Relaxed structures: Amm2 BaTiO3(100) on R-3m Sr3V2O8(0001)

5 cells of BaTiO3(100) on 3 of Sr3V2O8(0001), with [010] along [1-210]; the film is strained by +2.0% and −1.6% in the plane and +0.2% along its normal. The learned potential PET-MAD placed the film on the substrate, for up to three pairs of terminations. DFT then relaxed up to 6 Å on each side of the interface, with the rest of the substrate held and the rest of the film rigid, and the same atoms of each slab alone.

The interface (25 Ba, 147 O, 27 Sr, 25 Ti and 18 V atoms), relaxed in r2SCAN+rVV10:
242
Lattice="5.5787 0 0 -2.7894 14.4939 0 0 0 51.84" pbc="T T F"
Sr 5.482 0.011 6.763
Sr 2.693 4.842 6.763
Sr -0.097 9.674 6.763
O 2.416 0.122 7.004
O -0.373 4.954 7.004
O 2.416 9.785 7.004
O 4.235 2.178 7.192
O 1.446 7.01 7.192
O -1.344 11.841 7.192
O 1.511 2.726 7.392
O -1.278 7.558 7.392
O 1.511 12.389 7.392
V 2.739 1.606 7.775
V -0.05 6.438 7.775
V 2.739 11.269 7.775
O 2.981 4.674 9.042
O 0.192 9.505 9.042
O -2.598 14.337 9.042
Sr -0.165 3.414 9.18
Sr 2.624 8.245 9.18
Sr -0.165 13.076 9.18
O 2.885 1.289 9.448
O 0.095 6.12 9.448
O 2.885 10.952 9.448
V 5.573 0.002 10.721
V 2.784 4.833 10.721
V -0.006 9.664 10.721
O -0.07 1.635 11.215
O 2.719 6.466 11.215
O -0.07 11.297 11.215
O 1.397 3.991 11.253
O -1.392 8.823 11.253
O 1.397 13.654 11.253
O 4.156 4.078 11.387
O 1.367 8.909 11.387
O -1.423 13.741 11.387
Sr 2.789 1.61 11.86
Sr 0 6.442 11.86
Sr 2.789 11.273 11.86
Sr 0 3.221 13.28
Sr 2.789 8.052 13.28
Sr 0 12.883 13.28
O 1.395 0.806 13.878
O 4.183 0.806 13.878
O 2.789 3.22 13.878
O 1.394 5.637 13.878
O 4.185 5.637 13.878
O 0 8.051 13.878
O -1.395 10.468 13.878
O 1.395 10.468 13.878
O 2.789 12.883 13.878
V 0 0 14.463
V 2.789 4.831 14.463
V 0 9.663 14.463
O 0 3.221 15.69
O 2.789 8.052 15.69
O 0 12.883 15.69
Sr 2.789 1.61 15.926
Sr 0 6.442 15.926
Sr 2.789 11.273 15.926
O 0 0 16.162
O 2.789 4.831 16.162
O 0 9.663 16.162
V 0 3.221 17.389
V 2.789 8.052 17.389
V 0 12.883 17.389
O 2.789 0.001 17.974
O 1.395 2.415 17.974
O 4.183 2.415 17.974
O 0 4.832 17.974
O -1.394 7.247 17.974
O 1.394 7.247 17.974
O 2.789 9.664 17.974
O -1.395 12.078 17.974
O 1.395 12.078 17.974
Sr 0 0 18.572
Sr 2.789 4.831 18.572
Sr 0 9.663 18.572
Sr 2.789 1.61 19.992
Sr 0 6.442 19.992
Sr 2.789 11.273 19.992
O 4.301 4.236 20.407
O 1.62 8.962 20.479
O 1.349 13.566 20.451
O 2.667 6.4 20.561
O -1.206 8.63 20.6
O -0.091 11.232 20.621
O -1.338 13.834 20.598
O -0.199 1.676 20.656
O 1.487 3.921 20.76
V 2.872 7.991 21.118
V -0.07 3.312 21.161
V -0.035 12.863 21.185
O 3.155 12.007 22.261
O 2.934 1.257 22.526
Sr 0.311 9.289 22.53
Sr 2.478 14.422 22.501
O -0.205 6.742 22.734
O -0.425 3.565 22.787
Sr 2.867 4.98 22.764
O 2.68 7.955 22.797
O 0.291 12.924 22.857
V 3.193 11.342 23.809
V 2.438 1.424 24.134
O -1.075 10.326 24.102
O 1.809 10.424 24.064
O 0.783 1.164 24.289
V 0.055 6.568 24.424
O 2.697 3.054 24.517
O 1.191 5.39 24.631
Sr -0.533 3.177 25.087
O 0.505 8.126 25.091
O -2.335 12.459 25.117
O 3.461 0.392 25.21
O 4.107 6.045 25.164
Sr 3.139 8.564 25.233
Sr 0.463 12.192 25.274
O 2.012 10.233 26.953
O -0.73 10.29 27.007
Ti 3.693 0.52 27.157
O 5.04 1.684 27.222
Ti 3.672 6.089 27.237
O 2.338 7.283 27.2
Ti 0.57 9.05 27.186
Ti -2.193 12.066 27.213
O -0.782 13.147 27.25
O 2.256 1.704 27.327
O -0.297 4.421 27.251
O 1.978 13.251 27.277
O 2.451 4.505 27.385
O -0.615 7.45 27.372
Ti 1.135 3.291 27.54
O 0.75 8.997 29.123
Ba 3.495 9.005 29.133
O -2.131 11.762 29.143
Ba 0.843 0.278 29.172
O 3.609 0.27 29.241
Ba 0.867 6.151 29.171
Ba 0.689 11.894 29.183
O 0.949 3.118 29.324
Ba 3.786 3.197 29.272
O 3.692 5.979 29.266
Ti 3.629 0.409 31.172
O 5.008 1.64 31.219
O 2.252 1.661 31.247
O -0.488 4.552 31.241
Ti 3.629 6.207 31.184
O -0.571 7.475 31.208
O 2.252 7.459 31.168
Ti 0.767 9.091 31.213
O -0.598 10.329 31.188
O 2.147 10.341 31.21
Ti -2.033 11.975 31.211
O -0.659 13.208 31.161
O 2.193 13.223 31.202
Ti 0.89 3.313 31.302
O 2.243 4.559 31.253
O 3.609 0.22 33.195
Ba 0.821 0.318 33.194
O 0.82 3.119 33.195
Ba 3.61 3.216 33.194
O 3.609 6.018 33.195
Ba 0.821 6.115 33.194
O 0.82 8.916 33.195
Ba 3.61 9.014 33.194
O -1.969 11.815 33.195
Ba 0.821 11.913 33.194
Ti 3.615 0.409 35.182
O 2.229 1.637 35.184
O 4.962 1.655 35.184
Ti 0.826 3.308 35.182
O -0.56 4.535 35.184
O 2.173 4.554 35.184
Ti 3.615 6.207 35.182
O 2.229 7.434 35.184
O -0.617 7.452 35.184
Ti 0.826 9.105 35.182
O -0.56 10.333 35.184
O 2.173 10.351 35.184
Ti -1.964 12.004 35.182
O -0.617 13.25 35.184
O 2.229 13.232 35.184
O 3.609 0.22 37.173
Ba 0.821 0.318 37.172
O 0.82 3.119 37.173
Ba 3.61 3.216 37.172
O 3.609 6.018 37.173
Ba 0.821 6.115 37.172
O 0.82 8.916 37.173
Ba 3.61 9.014 37.172
O -1.969 11.815 37.173
Ba 0.821 11.913 37.172
Ti 3.615 0.409 39.16
O 2.229 1.637 39.162
O 4.962 1.655 39.162
Ti 0.826 3.308 39.16
O -0.56 4.535 39.162
O 2.173 4.554 39.162
Ti 3.615 6.207 39.16
O 2.229 7.434 39.162
O -0.617 7.452 39.162
Ti 0.826 9.105 39.16
O -0.56 10.333 39.162
O 2.173 10.351 39.162
Ti -1.964 12.004 39.16
O -0.617 13.25 39.162
O 2.229 13.232 39.162
O 3.609 0.219 41.132
Ba 0.821 0.316 41.126
O 0.82 3.118 41.132
Ba 3.61 3.215 41.126
O 3.609 6.017 41.132
Ba 0.82 6.113 41.126
O 0.82 8.916 41.132
Ba 3.61 9.012 41.126
O -1.97 11.814 41.132
Ba 0.82 11.911 41.126
Ti 3.607 0.368 43.169
O 2.231 1.671 43.158
O 4.985 1.673 43.158
Ti 0.818 3.267 43.169
O -0.559 4.57 43.158
O 2.195 4.572 43.158
Ti 3.607 6.165 43.169
O -0.594 7.471 43.158
O 2.231 7.469 43.158
Ti 0.818 9.064 43.169
O -0.559 10.368 43.158
O 2.195 10.37 43.158
Ti -1.971 11.963 43.169
O -0.594 13.268 43.158
O 2.231 13.267 43.158
Ba 0.821 0.331 45.017
Ba 3.61 3.23 45.017
Ba 0.821 6.129 45.017
Ba 3.61 9.027 45.017
Ba 0.821 11.926 45.017
O 3.609 0.213 45.06
O 0.819 3.112 45.06
O 3.609 6.011 45.06
O 0.819 8.909 45.06
O -1.97 11.808 45.06

The strained slab of Amm2 BaTiO3(100) alone (25 Ba, 75 O and 25 Ti atoms), relaxed in r2SCAN+rVV10:
125
Lattice="5.5787 0 0 -2.7894 14.4939 0 0 0 32" pbc="T T F"
O 2.246 1.571 7.096
O 4.972 1.572 7.095
O -0.545 4.47 7.095
O 2.181 4.47 7.095
O -0.609 7.369 7.096
O 2.245 7.37 7.095
O -0.542 10.267 7.095
O 2.185 10.268 7.096
O -0.604 13.168 7.095
O 2.249 13.166 7.095
Ti 3.608 0.391 7.21
Ti 0.818 3.29 7.209
Ti 3.608 6.189 7.209
Ti 0.822 9.088 7.21
Ti -1.967 11.986 7.209
Ba 0.819 0.292 8.997
Ba 3.608 3.191 8.997
Ba 0.819 6.09 8.997
Ba 3.611 8.989 8.997
Ba 0.821 11.887 8.997
O 3.61 0.207 9.082
O 0.819 3.106 9.081
O 3.608 6.004 9.081
O 0.821 8.903 9.081
O -1.968 11.802 9.081
Ti 3.609 0.399 11.085
O 2.239 1.633 11.069
O 4.979 1.634 11.07
Ti 0.819 3.298 11.085
O -0.551 4.532 11.07
O 2.188 4.532 11.07
Ti 3.608 6.196 11.085
O -0.601 7.431 11.069
O 2.238 7.431 11.07
Ti 0.82 9.095 11.085
O -0.55 10.329 11.07
O 2.19 10.33 11.07
Ti -1.969 11.994 11.085
O -0.599 13.229 11.07
O 2.239 13.228 11.069
O 3.609 0.21 13.048
Ba 0.82 0.307 13.047
O 0.819 3.109 13.048
Ba 3.61 3.206 13.047
O 3.609 6.007 13.048
Ba 0.82 6.105 13.047
O 0.819 8.906 13.048
Ba 3.61 9.004 13.047
O -1.97 11.805 13.048
Ba 0.82 11.902 13.047
Ti 3.614 0.399 15.035
O 2.229 1.626 15.037
O 4.961 1.645 15.036
Ti 0.825 3.297 15.035
O -0.561 4.525 15.037
O 2.172 4.543 15.036
Ti 3.614 6.196 15.035
O -0.617 7.442 15.036
O 2.229 7.424 15.037
Ti 0.825 9.095 15.035
O -0.561 10.323 15.037
O 2.172 10.341 15.036
Ti -1.964 11.994 15.035
O -0.617 13.24 15.036
O 2.229 13.221 15.037
O 3.609 0.21 17.026
Ba 0.82 0.307 17.025
O 0.819 3.109 17.026
Ba 3.61 3.206 17.025
O 3.609 6.007 17.026
Ba 0.82 6.105 17.025
O 0.819 8.906 17.026
Ba 3.61 9.004 17.025
O -1.97 11.805 17.026
Ba 0.82 11.902 17.025
Ti 3.614 0.399 19.013
O 2.229 1.626 19.015
O 4.961 1.645 19.015
Ti 0.825 3.297 19.013
O -0.561 4.525 19.015
O 2.172 4.543 19.015
Ti 3.614 6.196 19.013
O -0.617 7.442 19.015
O 2.229 7.424 19.015
Ti 0.825 9.095 19.013
O -0.561 10.323 19.015
O 2.172 10.341 19.015
Ti -1.964 11.994 19.013
O -0.617 13.24 19.015
O 2.229 13.221 19.015
O 3.609 0.209 20.985
Ba 0.82 0.305 20.979
O 0.819 3.108 20.985
Ba 3.609 3.204 20.979
O 3.609 6.006 20.985
Ba 0.82 6.103 20.979
O 0.819 8.905 20.985
Ba 3.609 9.002 20.979
O -1.97 11.804 20.985
Ba 0.82 11.9 20.979
Ti 3.607 0.358 23.022
O 2.23 1.661 23.011
O 4.984 1.663 23.011
Ti 0.817 3.256 23.022
O -0.559 4.56 23.011
O 2.195 4.562 23.011
Ti 3.607 6.155 23.022
O -0.595 7.461 23.011
O 2.23 7.459 23.011
Ti 0.817 9.054 23.022
O -0.559 10.357 23.011
O 2.195 10.359 23.011
Ti -1.972 11.953 23.022
O -0.595 13.258 23.011
O 2.23 13.256 23.011
O 3.608 0.203 24.913
Ba 0.82 0.321 24.87
O 0.819 3.101 24.913
Ba 3.61 3.22 24.87
O 3.608 6 24.913
Ba 0.82 6.118 24.87
O 0.819 8.899 24.913
Ba 3.61 9.017 24.87
O -1.971 11.798 24.913
Ba 0.82 11.916 24.87

The interface (25 Ba, 147 O, 27 Sr, 25 Ti and 18 V atoms), relaxed in r2SCAN+rVV10:
242
Lattice="5.5787 0 0 -2.7894 14.4939 0 0 0 51.84" pbc="T T F"
Sr 5.482 0.011 6.588
Sr 2.693 4.842 6.588
Sr -0.097 9.674 6.588
O 2.416 0.122 6.829
O -0.373 4.954 6.829
O 2.416 9.785 6.829
O 4.235 2.178 7.017
O 1.446 7.01 7.017
O -1.344 11.841 7.017
O 1.511 2.726 7.217
O -1.278 7.558 7.217
O 1.511 12.389 7.217
V 2.739 1.606 7.6
V -0.05 6.438 7.6
V 2.739 11.269 7.6
O 2.981 4.674 8.867
O 0.192 9.505 8.867
O -2.598 14.337 8.867
Sr -0.165 3.414 9.005
Sr 2.624 8.245 9.005
Sr -0.165 13.076 9.005
O 2.885 1.289 9.273
O 0.095 6.12 9.273
O 2.885 10.952 9.273
V 5.573 0.002 10.546
V 2.784 4.833 10.546
V -0.006 9.664 10.546
O -0.07 1.635 11.041
O 2.719 6.466 11.041
O -0.07 11.297 11.041
O 1.397 3.991 11.078
O -1.392 8.823 11.078
O 1.397 13.654 11.078
O 4.156 4.078 11.213
O 1.367 8.909 11.213
O -1.423 13.741 11.213
Sr 2.789 1.61 11.685
Sr 0 6.442 11.685
Sr 2.789 11.273 11.685
Sr 0 3.221 13.105
Sr 2.789 8.052 13.105
Sr 0 12.883 13.105
O 1.395 0.806 13.703
O 4.183 0.806 13.703
O 2.789 3.22 13.703
O 1.394 5.637 13.703
O 4.185 5.637 13.703
O 0 8.051 13.703
O -1.395 10.468 13.703
O 1.395 10.468 13.703
O 2.789 12.883 13.703
V 0 0 14.288
V 2.789 4.831 14.288
V 0 9.663 14.288
O 0 3.221 15.515
O 2.789 8.052 15.515
O 0 12.883 15.515
Sr 2.789 1.61 15.751
Sr 0 6.442 15.751
Sr 2.789 11.273 15.751
O 0 0 15.987
O 2.789 4.831 15.987
O 0 9.663 15.987
V 0 3.221 17.214
V 2.789 8.052 17.214
V 0 12.883 17.214
O 2.789 0.001 17.799
O 1.395 2.415 17.799
O 4.183 2.415 17.799
O 0 4.832 17.799
O -1.394 7.247 17.799
O 1.394 7.247 17.799
O 2.789 9.664 17.799
O -1.395 12.078 17.799
O 1.395 12.078 17.799
Sr 0 0 18.397
Sr 2.789 4.831 18.397
Sr 0 9.663 18.397
Sr 2.789 1.61 19.817
Sr 0 6.442 19.817
Sr 2.789 11.273 19.817
O 1.211 4.027 20.274
O 1.493 8.893 20.275
O -1.249 13.729 20.279
O 4.02 3.921 20.433
O 1.548 13.569 20.366
O -0.08 1.554 20.484
O 2.755 6.411 20.487
O -1.302 8.773 20.458
O 0.018 11.248 20.53
V 0.09 12.908 20.947
V -0.108 3.193 20.968
V 2.808 8.056 20.973
O 2.637 1.863 22.213
O 0.073 6.492 22.264
O 2.763 11.473 22.345
Sr 2.403 4.637 22.412
Sr 0.244 9.524 22.472
Sr -2.493 14.271 22.456
O 0.065 3.358 22.647
O 2.589 8.267 22.634
O -0.008 13.235 22.604
V 2.972 1.611 23.859
V -0.422 6.369 23.896
V 3.135 11.268 24.013
O 3.572 5.856 24.13
O -0.81 10.888 24.244
O 4.464 0.869 24.257
O 1.734 0.675 24.579
O -0.329 7.941 24.572
O 2.908 3.109 24.658
O 0.745 5.409 24.748
O 2.9 12.81 24.735
O 2.014 10.186 24.75
Sr 2.146 7.731 24.949
Sr 0.422 13.062 24.934
Sr 0.322 2.861 24.985
O 0.931 13.749 27.326
Ba 3.675 2.142 27.442
O 0.933 2.332 27.35
O 1.356 7.98 27.366
Ba 1.213 10.73 27.383
Ba -1.883 13.782 27.367
Ba 1.173 5.131 27.493
O 3.967 5.177 27.493
Ba -1.4 7.963 27.494
O -1.623 10.978 27.475
O 2.382 0.806 29.264
O 5.21 0.811 29.269
Ti 0.983 2.104 29.32
O 2.534 3.695 29.328
Ti 3.919 4.982 29.328
O -0.145 6.631 29.344
O -0.227 9.498 29.31
O 2.579 9.479 29.347
Ti -1.607 10.806 29.299
O 2.41 12.416 29.3
Ti 1.016 13.657 29.301
O -0.287 3.684 29.393
O 2.593 6.603 29.399
Ti 1.27 7.903 29.375
O -0.333 12.399 29.387
O 1.081 2.215 31.322
Ba 3.861 2.151 31.35
O 1.165 8.054 31.345
Ba -1.711 13.751 31.346
O 1.081 13.855 31.324
Ba 1.125 5.047 31.368
O 3.923 5.153 31.379
Ba 3.962 7.963 31.372
O -1.668 10.947 31.368
Ba 1.137 10.86 31.355
O 2.47 0.816 33.328
O 5.316 0.834 33.328
Ti 1.123 2.061 33.326
O -0.32 3.714 33.328
O 2.526 3.732 33.328
Ti 3.912 4.96 33.326
O -0.263 6.631 33.328
O 2.47 6.613 33.328
Ti 1.123 7.859 33.326
O -0.32 9.512 33.328
O 2.526 9.53 33.328
Ti -1.666 10.758 33.326
O -0.263 12.429 33.328
O 2.47 12.411 33.328
Ti 1.123 13.656 33.326
Ba 3.908 2.153 35.317
O 1.117 2.25 35.318
Ba 1.118 5.051 35.317
O 3.907 5.149 35.318
O 1.117 8.048 35.318
Ba 3.908 7.95 35.317
Ba 1.118 10.849 35.317
O -1.672 10.947 35.318
Ba -1.671 13.748 35.317
O 1.117 13.845 35.318
O 2.47 0.816 37.306
O 5.316 0.834 37.306
Ti 1.123 2.061 37.305
O -0.32 3.714 37.306
O 2.526 3.732 37.306
Ti 3.912 4.96 37.305
O -0.263 6.631 37.306
O 2.47 6.613 37.306
Ti 1.123 7.859 37.305
O -0.32 9.512 37.306
O 2.526 9.53 37.306
Ti -1.666 10.758 37.305
O -0.263 12.429 37.306
O 2.47 12.411 37.306
Ti 1.123 13.656 37.305
Ba 3.908 2.153 39.295
O 1.117 2.25 39.296
Ba 1.118 5.051 39.295
O 3.907 5.149 39.296
O 1.117 8.048 39.296
Ba 3.908 7.95 39.295
Ba 1.118 10.849 39.295
O -1.672 10.947 39.296
Ba -1.671 13.748 39.295
O 1.117 13.845 39.296
O 2.487 0.83 41.273
O 5.327 0.83 41.273
Ti 1.117 2.062 41.257
O -0.302 3.729 41.273
O 2.538 3.729 41.273
Ti 3.906 4.96 41.257
O -0.252 6.628 41.273
O 2.487 6.628 41.273
Ti 1.117 7.859 41.257
O -0.303 9.526 41.273
O 2.538 9.527 41.273
Ti -1.672 10.758 41.257
O -0.252 12.425 41.273
O 2.487 12.425 41.273
Ti 1.117 13.657 41.257
Ba 3.908 2.162 43.341
O 1.119 2.25 43.258
Ba 1.118 5.061 43.341
O 3.908 5.149 43.258
O 1.119 8.048 43.258
Ba 3.908 7.959 43.341
O -1.671 10.947 43.258
Ba 1.118 10.858 43.341
Ba -1.671 13.757 43.341
O 1.119 13.845 43.258
Ti 1.118 2.067 45.136
Ti 3.907 4.966 45.136
Ti 1.118 7.864 45.136
Ti -1.672 10.763 45.136
Ti 1.118 13.662 45.136
O 2.482 0.886 45.258
O 5.336 0.889 45.257
O -0.308 3.785 45.258
O 2.547 3.788 45.257
O -0.243 6.686 45.257
O 2.482 6.684 45.258
O -0.308 9.583 45.258
O 2.547 9.585 45.257
O -0.243 12.484 45.257
O 2.481 12.482 45.258

The strained slab of Amm2 BaTiO3(100) alone (25 Ba, 75 O and 25 Ti atoms), relaxed in r2SCAN+rVV10:
125
Lattice="5.5787 0 0 -2.7894 14.4939 0 0 0 32" pbc="T T F"
Ba 3.913 2.148 7.128
O 1.123 2.251 7.081
Ba 1.124 5.047 7.129
O 3.913 5.149 7.081
Ba 3.913 7.945 7.129
O 1.124 8.048 7.081
Ba 1.124 10.845 7.129
O -1.665 10.947 7.081
Ba -1.664 13.743 7.129
O 1.123 13.845 7.08
O 2.501 0.795 8.99
O 5.323 0.796 8.99
Ti 1.124 2.103 8.974
O -0.288 3.694 8.99
O 2.534 3.695 8.99
Ti 3.913 5.002 8.974
O -0.255 6.594 8.989
O 2.501 6.593 8.99
Ti 1.124 7.901 8.974
O -0.288 9.492 8.99
O 2.534 9.492 8.99
Ti -1.666 10.799 8.974
O -0.255 12.391 8.99
O 2.502 12.39 8.99
Ti 1.124 13.698 8.974
O 1.124 2.247 11.007
Ba 3.914 2.156 11.022
Ba 1.124 5.056 11.022
O 3.914 5.146 11.008
O 1.124 8.044 11.008
Ba 3.914 7.954 11.022
O -1.665 10.943 11.008
Ba 1.124 10.854 11.022
Ba -1.665 13.752 11.022
O 1.124 13.842 11.008
O 2.477 0.815 12.985
O 5.323 0.834 12.985
Ti 1.13 2.061 12.983
O -0.313 3.714 12.985
O 2.533 3.732 12.985
Ti 3.919 4.96 12.983
O -0.256 6.631 12.985
O 2.477 6.613 12.985
Ti 1.13 7.859 12.983
O -0.313 9.512 12.985
O 2.533 9.53 12.985
Ti -1.659 10.757 12.983
O -0.256 12.429 12.985
O 2.477 12.41 12.985
Ti 1.13 13.656 12.983
O 1.124 2.25 14.975
Ba 3.914 2.152 14.974
Ba 1.125 5.051 14.974
O 3.914 5.149 14.975
O 1.124 8.048 14.975
Ba 3.914 7.95 14.974
Ba 1.125 10.849 14.974
O -1.665 10.946 14.975
Ba -1.664 13.748 14.974
O 1.124 13.845 14.975
O 2.477 0.815 16.963
O 5.323 0.834 16.964
Ti 1.13 2.061 16.962
O -0.313 3.714 16.963
O 2.533 3.732 16.964
Ti 3.919 4.96 16.962
O -0.256 6.631 16.964
O 2.477 6.613 16.963
Ti 1.13 7.859 16.962
O -0.313 9.512 16.963
O 2.533 9.53 16.964
Ti -1.659 10.757 16.962
O -0.256 12.429 16.964
O 2.477 12.41 16.963
Ti 1.13 13.656 16.962
O 1.124 2.25 18.953
Ba 3.914 2.152 18.952
Ba 1.125 5.051 18.952
O 3.914 5.149 18.953
O 1.124 8.048 18.953
Ba 3.914 7.95 18.952
Ba 1.125 10.849 18.952
O -1.665 10.946 18.953
Ba -1.664 13.748 18.952
O 1.124 13.845 18.953
O 2.494 0.83 20.93
O 5.334 0.83 20.93
Ti 1.124 2.061 20.914
O -0.296 3.728 20.93
O 2.545 3.729 20.93
Ti 3.913 4.96 20.914
O -0.245 6.628 20.93
O 2.494 6.627 20.93
Ti 1.124 7.859 20.914
O -0.296 9.526 20.93
O 2.545 9.526 20.93
Ti -1.666 10.758 20.914
O -0.245 12.425 20.93
O 2.494 12.425 20.93
Ti 1.124 13.656 20.914
O 1.125 2.25 22.915
O 3.915 5.149 22.915
O 1.125 8.047 22.915
O -1.664 10.946 22.915
O 1.125 13.845 22.915
Ba 3.915 2.162 22.998
Ba 1.125 5.061 22.998
Ba 3.915 7.959 22.998
Ba 1.125 10.858 22.998
Ba -1.664 13.757 22.998
Ti 1.125 2.067 24.794
Ti 3.914 4.965 24.794
Ti 1.125 7.864 24.794
Ti -1.665 10.763 24.794
Ti 1.125 13.662 24.794
O 2.488 0.886 24.915
O 5.343 0.888 24.915
O -0.301 3.785 24.915
O 2.554 3.787 24.915
O -0.236 6.686 24.915
O 2.488 6.684 24.915
O -0.301 9.582 24.915
O 2.553 9.585 24.915
O -0.236 12.484 24.915
O 2.488 12.481 24.915
